Relaxed structures: AgPt on amorphous ZrO2

The learned potential PET-MAD made the oxide and the electrode by melting and quenching. DFT then relaxed the atoms toward forces of 0.1 eV/Å.

A periodic stack of oxide and electrode (Ag38O84Pt37Zr42), relaxed in r2SCAN:
201
Lattice="10.5 0 0 0 10.5 0 0 0 27.1055" pbc="T T T"
Zr 3.504 2.761 0.104
O 6.812 5.597 0.062
Zr 1.185 6.119 0.213
Zr 9.487 9.562 0.534
O 8.173 7.854 0.688
Zr 10.107 2.559 0.778
Zr 6.867 1.266 1.013
O 0.54 4.426 1.076
O 0.329 7.93 1.065
O 0.331 0.593 1.194
O 3.631 0.715 1.243
O 5.344 2.962 1.226
O 5.173 8.328 1.22
O 8.074 3.026 1.385
O 7.803 10.075 1.729
Zr 6.792 4.621 1.844
O 4.903 5.798 1.828
O 2.671 2.876 2.036
O 2.155 6.253 2.124
O 2.679 9.006 2.057
Zr 7.176 8.184 2.328
Zr 1.983 0.439 2.425
Zr 3.892 7.404 2.658
O 0.006 2.688 2.916
O 7.645 6.171 2.886
O 5.991 1.109 2.989
Zr 1.392 4.286 3.099
Zr 0.806 7.793 3.051
Zr 4.468 2.657 3.272
O 9.003 8.261 3.405
O 0.074 5.909 3.559
O 0.692 9.802 3.603
O 6.066 3.965 3.676
O 5.557 7.976 3.829
O 8.64 0.911 4.02
O 3.018 1.14 4.059
O 3.24 4.249 4.103
O 2.546 7.575 4.284
Zr 8.895 6.38 4.589
Zr 6.721 0.849 4.898
Zr 9.669 2.568 4.877
O 8.624 4.423 4.935
Zr 9.637 9.847 4.986
O 0.92 3.707 5.08
O 5.111 2.213 5.253
O 10.484 7.873 5.45
O 7.62 9.453 5.497
Zr 6.506 4.152 5.732
O 7.109 6.415 5.791
Zr 5.937 8.117 5.801
O 10.359 0.965 5.925
O 5.21 10.176 5.884
Zr 3.453 0.792 5.992
O 7.683 2.321 5.955
Zr 2.736 4.24 6.111
Zr 2.098 7.777 6.204
O 4.704 4.763 6.35
O 4.139 7.679 6.468
O 2.238 9.795 6.537
O 2.821 2.412 6.944
O 1.861 5.895 6.874
Ag 0.6 0.028 8.054
Pt 7.302 2.908 8.059
Ag 5.993 10.487 8.122
Ag 7.655 5.669 8.343
Ag 4.595 4.997 8.614
Ag 10.344 6.38 8.553
Ag 4.701 7.907 8.603
Ag 4.696 2.237 8.771
Ag 8.564 9.758 8.85
Ag 1.532 4.27 9.361
Ag 2.132 1.559 9.727
Pt 9.24 4.015 9.928
Pt 9.777 1.38 10.054
Ag 0.294 8.726 10.188
Ag 2.904 9.215 10.193
Pt 7.053 1.195 10.387
Pt 6.506 3.833 10.382
Pt 6.026 6.488 10.425
Pt 8.456 7.498 10.394
Pt 6.366 9.116 10.422
Ag 2.999 6.326 10.501
Pt 3.761 3.568 10.966
Ag 4.389 0.717 11.152
Pt 0.19 5.937 11.269
Ag 0.76 3.056 11.707
Ag 1.195 0.212 11.966
Pt 8.044 5.439 12.003
Pt 4.536 7.968 12.108
Ag 8.872 10.178 12.124
Pt 8.462 2.597 12.251
Pt 1.687 7.853 12.52
Pt 5.228 5.226 12.57
Pt 5.741 2.52 12.717
Ag 2.347 5.02 12.949
Pt 9.464 7.544 13.025
Ag 6.194 10.177 12.969
Ag 2.883 2.148 13.256
Pt 6.705 7.29 13.584
Ag 10.059 4.556 13.692
Ag 3.295 9.835 13.678
Pt 10.387 1.675 14.006
Pt 7.285 4.216 14.28
Pt 0.358 9.455 14.325
Ag 3.719 6.854 14.488
Pt 7.693 1.455 14.552
Pt 4.4 3.979 14.781
Pt 8.16 9.23 14.811
Ag 4.931 1.261 15.049
Ag 0.961 6.548 14.991
Ag 1.569 3.626 15.348
Pt 8.631 6.4 15.301
Pt 5.48 8.943 15.333
Ag 1.968 0.925 15.685
Pt 5.936 5.967 15.891
Pt 9.172 3.239 15.992
Pt 2.288 8.711 16.024
Pt 9.6 0.532 16.391
Ag 6.283 3.126 16.741
Pt 10.012 8.294 16.695
Ag 6.805 0.286 17.048
Ag 3.037 5.23 16.998
Pt 4.046 10.358 17.202
Ag 3.606 2.553 17.312
Pt 0.127 5.118 17.274
Pt 4.309 7.624 17.326
Ag 7.198 8.007 17.411
Pt 8.014 5.127 17.553
Ag 0.701 2.474 17.819
Ag 1.244 10.208 18.163
Ag 1.605 7.277 18.297
Ag 8.381 2.128 18.441
Pt 5.545 5.605 18.378
Ag 9.02 9.782 18.847
Pt 9.392 6.981 18.86
Ag 3.604 8.98 19.441
O 6.888 3.304 20.053
O 4.958 5.501 20.385
O 8.681 5.668 20.593
O 5.609 0.658 20.691
Zr 6.84 6.589 20.735
O 7.155 8.566 20.832
O 3.526 2.432 20.934
Zr 0.269 5.74 20.934
O 10.491 3.573 20.976
O 8.421 1.461 21.088
Zr 5.251 3.521 21.132
O 1.547 7.344 21.067
O 2.185 4.876 21.178
Zr 8.443 3.433 21.367
Zr 1.04 9.325 21.448
O 1.622 0.776 21.515
Zr 3.483 6.489 21.593
O 3.261 9.07 21.615
Zr 7.219 10.455 21.603
Zr 3.924 0.464 21.739
Zr 1.734 2.913 21.805
O 9.567 9.463 21.82
O 6.859 4.749 22.172
O 5.408 7.162 22.227
O 4.211 4.602 22.755
O 5.789 2.456 22.881
O 10.303 5.865 22.851
O 5.551 10.161 23.126
O 8.934 3.288 23.416
O 3.301 1.194 23.546
O 3.118 6.836 23.542
O 0.976 8.946 23.506
O 7.939 0.371 23.68
O 1.576 3.475 23.778
Zr 9.373 9.431 23.83
Zr 5.621 8.207 23.914
O 7.705 8.12 23.965
Zr 6.23 4.276 24.08
O 10.382 0.707 24.522
Zr 3.115 4.809 24.499
Zr 5.251 1.294 24.633
Zr 9.97 4.89 24.559
O 7.918 5.387 24.666
Zr 8.706 1.899 24.893
O 5.06 5.743 24.927
Zr 2.215 8.077 24.882
O 4.006 9.062 24.906
Zr 1.818 1.064 25.037
O 4.365 3.232 25.132
O 1.465 6.001 25.215
O 6.805 2.576 25.276
O 9.436 8.795 25.802
O 9.767 3.303 25.938
Zr 8.005 7.064 25.906
O 6.032 7.818 25.916
O 3.713 1.048 25.981
O 1.882 9.805 26.076
O 9.805 6.094 26.267
O 5.886 0.3 26.63
O 1.583 2.314 26.592
O 3.214 4.842 26.758
O 3.059 7.511 26.796
O 8.712 1.02 26.9
Zr 4.903 6.372 26.919
Zr 3.951 9.655 27.065

A periodic stack of oxide and electrode (Ag38O84Pt37Zr42), relaxed in r2SCAN:
201
Lattice="10.5 0 0 0 10.5 0 0 0 27.627" pbc="T T T"
Zr 2.17 3.184 0.255
Zr 6.91 5.54 0.253
O 5.752 9.638 0.34
Zr 7.092 0.898 0.423
O 2.976 1.245 0.647
Zr 9.389 3.192 0.757
O 0.619 4.517 1.094
Zr 9.145 8.739 1.268
O 3.027 6.503 1.375
O 0.18 7.121 1.519
O 0.261 2.018 1.606
O 8.627 5.06 1.617
O 7.693 2.692 1.71
Zr 2.043 8.411 1.865
O 5.877 5.048 2.022
O 5.712 1.12 2.058
O 3.36 3.374 2.095
O 0.386 9.596 2.114
O 8.428 0.124 2.193
O 3.458 9.758 2.498
Zr 3.793 1.4 2.598
O 8.066 7.762 2.604
Zr 3.868 5.256 2.77
Zr 0.085 5.588 2.889
Zr 10.395 0.795 3.134
Zr 7.402 4.276 3.191
O 1.896 1.339 3.627
O 6.022 9.527 3.725
Zr 7.076 0.838 3.753
O 1.814 4.996 3.815
O 4.717 6.833 3.81
O 2.334 7.809 3.765
O 6.216 2.877 3.958
O 8.929 1.912 4.09
O 9.31 4.579 4.096
Zr 4.189 8.879 4.34
Zr 7.247 8.033 4.421
O 10.369 6.958 4.471
O 4.255 0.931 4.625
O 4.156 4.331 4.718
O 7.108 5.811 4.726
O 8.285 9.788 4.758
O 0.286 0.059 5.17
Zr 2.227 0.899 5.534
Zr 1.562 7.39 5.635
Zr 2.136 4.209 5.718
O 2.801 9.396 5.746
O 0.76 2.649 5.842
Zr 5.297 2.68 5.799
Zr 5.131 5.984 5.771
O 5.538 7.988 5.809
O 6.99 1.525 5.87
Zr 9.155 5.735 5.866
Zr 9.179 2.22 6.101
O 3.116 6.179 6.247
O 8.395 7.626 6.198
O 3.259 2.522 6.44
O 0.656 5.495 6.418
Zr 9.465 9.472 6.367
O 8.695 3.99 6.751
O 5.723 4.334 6.808
O 0.534 8.403 6.98
O 9.265 0.674 7.398
Ag 3.857 2.62 9.019
Ag 1.195 4.496 8.976
Ag 3.739 5.423 8.976
Ag 4.697 8.073 9.147
Ag 10.405 8.051 9.097
Ag 6.394 5.528 9.214
Ag 5.677 0.122 9.342
Ag 6.7 2.71 9.252
Ag 2.786 0.01 9.373
Ag 9.1 5.539 9.416
Ag 7.559 8.098 9.356
Ag 8.847 0.045 9.55
Ag 9.505 2.724 9.471
Ag 2.156 7.19 10.42
Pt 1.705 2.269 10.708
Pt 5.175 3.949 11.281
Ag 0.914 9.621 11.302
Pt 2.666 4.594 11.444
Pt 4.676 6.574 11.431
Pt 7.168 1.067 11.493
Pt 4.339 1.399 11.451
Pt 10.487 4.281 11.485
Pt 10.156 7.035 11.525
Pt 7.846 3.75 11.586
Ag 7.475 6.488 11.601
Pt 3.651 9.213 11.596
Pt 6.214 9.048 11.658
Ag 9.886 1.516 11.963
Pt 8.809 9.345 12.008
Pt 2.107 0.977 12.976
Pt 6.053 2.526 13.402
Ag 1.763 6.317 13.527
Pt 4.242 5.021 13.63
Pt 9.52 5.465 13.624
Ag 1.236 3.5 13.724
Pt 4.549 7.747 13.797
Pt 4.717 10.411 13.756
Pt 6.929 5.052 13.908
Pt 2.133 9.043 13.915
Pt 7.507 0.179 14.027
Ag 7.297 7.832 13.957
Pt 10.103 8.072 13.975
Ag 8.776 2.844 14.286
Ag 10.263 0.352 14.383
Pt 3.691 2.381 14.51
Pt 5.792 1.23 15.873
Pt 5.603 3.854 15.885
Ag 2.741 4.667 15.863
Pt 5.602 6.433 15.904
Ag 1.357 1.86 16.007
Ag 3 7.411 16.044
Pt 5.801 9.088 15.986
Pt 8.595 9.093 16.024
Ag 10.491 4.482 16.086
Ag 8.422 6.29 16.056
Pt 0.764 8.982 16.17
Ag 3.248 10.284 16.276
Pt 8.288 1.157 16.515
Pt 7.968 3.673 17.058
Pt 3.849 2.456 17.348
Pt 9.864 7.59 18.03
Pt 10.051 2.34 18.078
Ag 4.249 5.171 18.161
Pt 1.695 6.307 18.188
Ag 4.617 7.881 18.224
Pt 10.011 10.22 18.2
Pt 1.728 3.739 18.257
Ag 7.227 8.882 18.334
Ag 5.056 0.246 18.446
Ag 6.963 5.981 18.364
Ag 2.037 8.929 18.6
Ag 1.939 1.078 18.75
Ag 9.636 4.992 18.785
Ag 6.014 3.139 18.937
Ag 7.87 1.131 19.28
O 7.608 9.015 20.51
O 0.512 5.208 20.601
Zr 9.682 8.724 20.629
O 4.175 9.953 20.645
Zr 2.164 6.333 20.976
O 1.28 8.471 21.085
O 5.719 2.854 21.276
O 3.285 4.718 21.255
O 8.656 3.637 21.483
Zr 5.938 9.453 21.473
O 9.218 7.01 21.81
O 9.57 10.275 21.885
Zr 2.712 9.596 22.056
Zr 9.935 4.978 22.228
O 3.461 7.57 22.24
Zr 4.021 3.234 22.257
O 2.799 1.403 22.506
O 6.257 7.696 22.51
O 6.785 0.344 22.634
Zr 7.072 3.452 22.679
O 1.3 6.062 22.856
O 4.532 9.581 23.246
O 5.414 4.634 23.278
O 8.185 5.159 23.523
Zr 7.964 7.125 23.48
Zr 8.696 0.168 23.589
O 1.643 9.864 23.825
O 0.255 3.877 23.907
O 8.129 2.237 24.012
O 5.388 2.338 23.954
Zr 4.663 7.522 23.95
O 9.24 8.668 24.123
O 2.939 3.519 24.179
Zr 1.892 1.478 24.345
Zr 5.482 0.427 24.497
O 10.331 1.039 24.573
Zr 1.818 5.306 24.597
O 6.577 7.145 24.962
O 2.449 7.495 25.019
Zr 0.606 8.421 25.02
O 7.159 9.952 25.01
O 4.062 5.808 25.143
O 10.47 6.439 25.121
Zr 9.574 2.881 25.282
Zr 4.923 3.888 25.309
O 3.416 0.74 25.401
O 4.753 8.826 25.697
O 1.06 2.647 26.246
O 6.52 4.307 26.432
O 5.668 1.216 26.547
Zr 6.742 8.494 26.539
O 9.347 4.459 26.674
O 1.803 5.606 26.724
O 3.745 3.8 26.944
Zr 3.469 6.892 26.916
O 0.124 8.341 26.931
O 8.647 1.93 26.975
Zr 10.349 6.181 27.188
Zr 4.039 10.381 27.195
O 8.227 7.094 27.432
O 8.188 9.732 27.427
O 5.474 6.863 27.47
O 2.834 8.731 27.6

A periodic stack of oxide and electrode (Ag38O84Pt37Zr42), relaxed in r2SCAN:
201
Lattice="10.5 0 0 0 10.5 0 0 0 27.298" pbc="T T T"
O 3.384 1.914 0.007
Zr 4.617 3.698 0.184
Zr 8.225 9.175 0.226
O 9.802 3.086 0.286
O 6.261 4.961 0.258
Zr 8.021 1.825 0.403
O 2.236 7.843 0.53
O 5.937 2.034 0.626
O 1.365 0.477 0.934
O 3.332 5.114 0.865
O 10.229 8.61 0.984
O 3.827 10.037 1.19
O 6.67 10.257 1.238
O 9.155 0.361 1.297
O 8.605 5.516 1.378
Zr 6.652 6.511 1.551
O 1.669 3.005 1.72
O 0.763 5.552 1.735
O 5.2 7.893 1.799
Zr 3.062 1.324 2.141
O 7.919 8.084 2.225
O 8.028 2.796 2.275
O 4.383 3.206 2.33
Zr 3.096 8.371 2.26
Zr 10.102 3.599 2.406
Zr 0.1 10.254 2.54
Zr 9.797 6.904 2.568
Zr 2.756 4.549 2.915
Zr 6.268 2.17 3.091
Zr 6.11 9.405 3.111
O 2.256 10.174 3.145
O 4.829 0.647 3.234
O 3.067 6.563 3.242
O 0.019 1.761 3.339
O 0.845 8.192 3.255
O 6.481 5.928 3.433
O 9.337 5.03 3.606
O 7.243 0.527 3.888
O 1.054 4.1 4.092
O 4.321 8.72 4.102
O 2.844 2.012 4.195
O 9.693 9.874 4.305
O 9.393 7.143 4.718
O 6.232 3.078 4.831
O 3.663 4.717 4.816
O 6.955 8.668 4.915
Zr 3.312 10.397 5.04
Zr 7.081 6.617 5.148
Zr 0.974 2.202 5.229
Zr 3.482 6.831 5.23
Zr 10.216 5.217 5.406
Zr 0.521 8.547 5.414
O 1.313 0.238 5.648
Zr 8.194 10.157 5.583
O 1.304 6.491 5.676
Zr 4.197 3.024 5.962
O 9.863 3.259 6.03
O 2.608 8.606 5.961
O 5.31 6.673 6.073
O 4.428 1.013 6.166
O 8.103 5.175 6.153
Zr 7.421 3.213 6.508
O 2.289 3.03 6.588
O 7.877 1.286 6.673
O 9.555 9.066 6.713
O 5.644 3.499 7.299
Ag 8.937 7.443 8.107
Ag 2.263 1.981 8.491
Ag 9.444 4.666 8.525
Ag 6.143 6.985 8.466
Ag 2.809 9.689 8.743
Ag 9.984 1.839 8.942
Ag 3.358 6.898 9.194
Ag 0.02 9.514 9.313
Ag 7.234 1.485 9.411
Ag 3.932 4.132 9.589
Ag 0.575 6.658 9.748
Ag 7.677 9.16 9.851
Ag 4.442 1.207 10.039
Ag 1.052 3.85 10.179
Pt 8.177 6.269 10.368
Ag 4.954 8.867 10.395
Pt 1.587 0.835 10.764
Pt 8.681 3.478 10.816
Pt 5.452 6.067 10.927
Pt 2.079 8.549 11.149
Pt 9.213 0.588 11.279
Ag 5.948 3.225 11.265
Pt 2.565 5.728 11.578
Pt 9.72 8.237 11.69
Pt 6.452 0.291 11.814
Pt 3.007 2.893 11.942
Pt 10.19 5.408 12.142
Pt 6.952 7.93 12.293
Pt 3.627 10.476 12.383
Pt 0.265 2.529 12.532
Pt 7.437 5.175 12.693
Pt 4.147 7.645 12.83
Pt 0.667 10.182 12.986
Pt 7.968 2.256 13.108
Ag 4.586 4.798 13.266
Ag 1.281 7.345 13.475
Pt 8.406 9.915 13.569
Ag 5.097 1.97 13.675
Pt 1.718 4.486 13.866
Pt 9.002 7.081 14.031
Pt 5.583 9.609 14.114
Ag 2.307 1.635 14.303
Pt 9.444 4.18 14.413
Pt 6.135 6.781 14.583
Ag 2.758 9.294 14.748
Pt 9.935 1.35 14.854
Ag 6.628 3.904 15.033
Ag 3.299 6.422 15.254
Pt 10.402 9.038 15.366
Ag 7.071 1.067 15.512
Ag 3.792 3.615 15.689
Pt 0.416 6.055 15.798
Pt 7.664 8.68 15.883
Pt 4.31 0.674 16.12
Pt 0.946 3.304 16.208
Pt 8.213 5.897 16.33
Pt 4.922 8.437 16.42
Pt 1.394 0.467 16.632
Pt 8.734 3.036 16.716
Pt 5.456 5.603 16.938
Ag 1.907 8.072 17.116
Pt 9.186 0.172 17.151
Ag 5.762 2.747 17.486
Ag 2.467 5.239 17.673
Ag 9.724 7.789 17.787
Ag 6.307 10.317 17.918
Ag 2.97 2.368 18
Ag 10.17 4.936 18.265
Ag 6.983 7.436 18.407
Ag 3.321 10.053 18.419
Ag 0.258 2.043 18.619
Pt 7.449 4.644 18.647
Ag 4.14 7.3 18.666
Ag 8.002 1.857 19.039
Ag 8.446 9.579 19.477
O 1.899 5.833 20.243
O 5.073 0.403 20.275
O 4.231 3.781 20.553
O 2.724 9.492 20.792
O 4.688 7.123 20.908
Zr 5.309 2.196 21.037
O 10.371 8.091 21.043
O 7.257 2.501 21.114
Zr 7.959 4.404 21.172
Zr 4.707 9.136 21.161
O 0.84 1.325 21.334
Zr 3.591 5.506 21.275
O 9.958 4.412 21.6
Zr 0.995 9.817 21.646
Zr 0.663 6.259 21.728
O 7.49 6.323 21.934
Zr 8.504 8.247 22.149
O 6.625 9.103 22.056
Zr 0.646 2.873 22.522
O 2.271 7.197 22.647
O 1.89 4.623 22.674
O 4.742 1.934 22.94
O 9.589 9.846 22.886
O 6.813 4.028 23.104
O 4.492 5.228 23.145
O 9.856 6.887 23.246
O 4.287 9.64 23.161
O 1.8 9.901 23.463
Zr 6.416 6.073 23.637
O 7.353 0.763 23.849
O 9.827 2.288 23.808
O 2.216 2.398 23.916
Zr 3.264 0.686 24.147
O 7.746 8.114 24.1
O 5.099 7.562 24.247
Zr 6.146 9.468 24.215
Zr 6.365 2.5 24.344
Zr 3.009 7.942 24.34
Zr 3.127 4.322 24.38
Zr 9.313 0.499 24.539
O 7.886 5.652 24.947
O 5.116 0.794 25.163
Zr 9.451 7.218 25.163
O 4.781 3.555 25.386
O 3.069 6.109 25.372
O 1.143 7.673 25.506
O 3.057 9.685 25.71
O 0.642 0.804 25.785
O 9.672 9.184 25.8
O 7.602 3.064 25.977
O 1.914 3.986 26.138
O 6.186 9.156 26.242
O 8.074 0.451 26.265
O 10.224 5.654 26.298
Zr 1.094 9.4 26.709
Zr 8.349 4.875 26.757
O 8.031 7.237 26.923
Zr 1.249 2.305 27.032
Zr 1.685 5.987 27.019
Zr 5.127 0.112 27.134

A periodic stack of oxide and electrode (Ag38O84Pt37Zr42), relaxed in r2SCAN:
201
Lattice="10.5 0 0 0 10.5 0 0 0 26.8612" pbc="T T T"
Zr 10.443 7.401 0.012
Zr 3.236 9.645 0.044
O 5.748 4.037 0.056
Zr 7.409 5.451 0.139
Zr 6.941 8.83 0.059
O 7.745 0.196 0.212
O 8.328 3.268 0.218
O 1.933 6.037 0.246
Zr 6.559 2.046 0.325
Zr 3.977 5.909 0.552
O 10.113 1.463 0.972
O 8.184 7.416 1.075
O 3.587 8.002 1.203
O 0.287 3.909 1.276
O 2.391 0.378 1.38
O 10.221 9.254 1.351
O 5.023 1.499 1.602
O 3.198 4.168 1.6
O 5.887 9.159 1.859
O 5.396 6.214 2.014
O 0.139 6.759 2
O 7.819 4.824 2.086
Zr 9.047 3.133 2.241
O 7.395 1.952 2.264
Zr 1.429 5.209 2.388
Zr 0.692 0.385 2.46
Zr 3.645 2.47 2.715
Zr 9.312 8.034 3.005
Zr 6.413 0.286 3.061
Zr 4.52 7.956 3.059
O 2.918 6.434 3.251
O 8.232 9.793 3.294
Zr 6.482 5.289 3.503
O 1.932 1.665 3.598
O 9.88 1.698 3.558
O 4.993 3.796 3.71
O 10.086 4.331 3.688
O 7.816 6.896 3.985
O 0.214 9.547 4.014
O 4.734 1.243 4.178
O 2.205 4.098 4.161
O 3.149 9 4.244
O 5.718 9.235 4.371
O 5.24 6.6 4.663
O 10.314 7.086 4.723
Zr 0.586 2.873 4.848
O 7.284 1.207 4.886
O 7.45 4.12 4.889
Zr 9.029 0.252 5.081
Zr 3.547 5.357 5.058
Zr 1.56 8.273 5.266
Zr 5.81 2.646 5.401
Zr 9.149 5.51 5.355
Zr 6.819 7.939 5.787
Zr 4.308 10.178 5.799
O 10.201 1.547 6.089
O 2.449 6.603 6.084
O 8.326 9.2 6.109
O 4.59 4.087 6.245
O 10.487 4.324 6.219
O 7.766 6.343 6.584
O 5.106 1.288 6.727
O 5.346 8.778 6.824
Pt 1.916 9.884 7.197
Ag 9.359 2.131 8.14
Ag 0.001 5.17 8.248
Ag 7.622 4.922 8.331
Ag 4.794 3.892 8.415
Ag 2.77 6.111 8.364
Ag 9.411 9.724 8.354
Ag 4.032 8.68 8.648
Ag 3.796 1.06 8.793
Ag 6.8 0.364 9.006
Ag 6.593 7.342 9.407
Pt 1.223 8.419 9.383
Pt 1.13 0.605 9.503
Pt 9.346 7.318 9.633
Pt 7.546 2.883 10.127
Ag 0.391 3.3 10.253
Pt 1.051 5.992 10.546
Pt 9.294 0.933 10.615
Pt 5.853 4.98 10.648
Pt 3.216 4.415 10.658
Pt 3.854 7.006 10.78
Pt 5.018 2.458 10.867
Pt 8.584 5.134 10.949
Pt 5.577 9.285 10.964
Pt 2.942 9.665 11.025
Pt 2.529 1.885 11.239
Pt 8.258 9.096 11.386
Pt 0.404 9.568 11.727
Pt 6.926 0.891 11.799
Ag 6.754 6.949 12.265
Pt 9.818 7.031 12.277
Ag 9.324 2.959 12.587
Pt 1.904 7.414 12.667
Pt 4.375 0.586 12.759
Ag 1.396 4.405 12.833
Ag 6.549 3.45 12.95
Pt 4.287 8.336 13.137
Ag 4.306 5.59 13.182
Ag 1.148 1.293 13.486
Ag 8.973 0.464 13.637
Pt 3.675 2.973 13.566
Pt 6.452 9.626 13.795
Ag 8.485 5.211 14.002
Pt 8.628 8.272 14.162
Pt 0.657 9.123 14.381
Ag 0.495 6.231 14.758
Ag 6.379 6.77 14.928
Pt 3.105 10.12 14.862
Ag 0.14 3.398 15.121
Pt 2.991 7.424 15.235
Ag 5.41 1.333 15.269
Ag 8.014 2.604 15.334
Ag 5.621 4.134 15.382
Pt 2.833 4.758 15.465
Pt 2.55 2.07 15.808
Pt 10.341 0.702 16.018
Pt 5.154 8.867 16.175
Ag 7.646 10.235 16.206
Pt 9.69 7.952 16.514
Pt 9.314 5.24 16.723
Pt 4.587 6.196 16.972
Ag 1.617 9.289 17.048
Pt 7.188 7.53 17.422
Ag 1.523 6.585 17.464
Ag 4.042 0.519 17.592
Ag 1.261 3.931 17.621
Ag 4.154 3.484 17.67
Ag 6.861 4.768 17.742
Ag 6.551 1.929 17.809
Ag 9.298 2.588 17.791
Ag 1.446 1.278 18.214
Ag 9.193 10.005 18.364
Ag 3.755 8.265 18.526
Pt 6.266 9.678 18.655
Ag 9.337 6.812 18.946
O 0.093 9.975 20.226
O 7.17 2.286 20.282
O 0.123 2.906 20.301
O 5.01 7.354 20.441
O 7.472 5.74 20.468
O 2.644 1.266 20.565
O 5.398 10.354 20.62
Zr 7.326 0.338 20.849
O 10.436 6.47 20.878
O 2.561 8.139 20.882
O 4.758 4.302 20.972
Zr 6.793 3.972 21.148
O 2.251 4.741 21.148
Zr 0.52 1.205 21.255
Zr 6.8 7.307 21.33
Zr 0.553 8.374 21.263
Zr 0.217 4.565 21.46
Zr 3.696 6.285 21.462
O 8.038 8.952 21.547
Zr 3.584 10.043 21.452
Zr 3.329 2.974 21.631
O 9.104 1.131 21.98
O 8.667 4.119 22.301
O 1.695 10.025 22.456
O 1.423 2.464 22.66
O 5.407 6.374 22.738
O 3.968 1.262 22.806
O 6.822 0.368 22.945
O 6.313 3.195 22.975
O 2.786 6.878 23.248
O 7.996 7.01 23.224
O 10.36 8.587 23.168
O 4.378 9.126 23.181
O 0.425 5.095 23.406
Zr 8.118 2.087 23.549
O 3.485 3.839 23.521
Zr 8.385 9.131 23.641
Zr 8.905 5.395 24.044
Zr 1.859 8.753 24.191
Zr 5.179 0.333 24.349
Zr 2.376 1.997 24.475
Zr 5.019 7.422 24.467
O 8.941 0.391 24.559
O 9.285 3.294 24.64
Zr 5.309 3.785 24.714
Zr 2.045 5.528 24.726
O 6.522 8.906 24.69
O 2.923 0.001 24.929
O 7.079 4.983 24.924
O 0.798 7.053 25.008
O 6.654 1.911 25.112
O 4.124 5.498 25.338
O 4.243 2.139 25.362
O 0.668 1.362 25.504
O 1.668 3.691 25.518
O 3.381 8.004 25.476
O 8.947 8.591 25.769
O 9.334 5.684 26.126
O 1.083 9.209 26.132
Zr 10.386 3.071 26.316
O 5.122 10.138 26.332
O 5.934 6.985 26.392
Zr 9.818 10.454 26.372
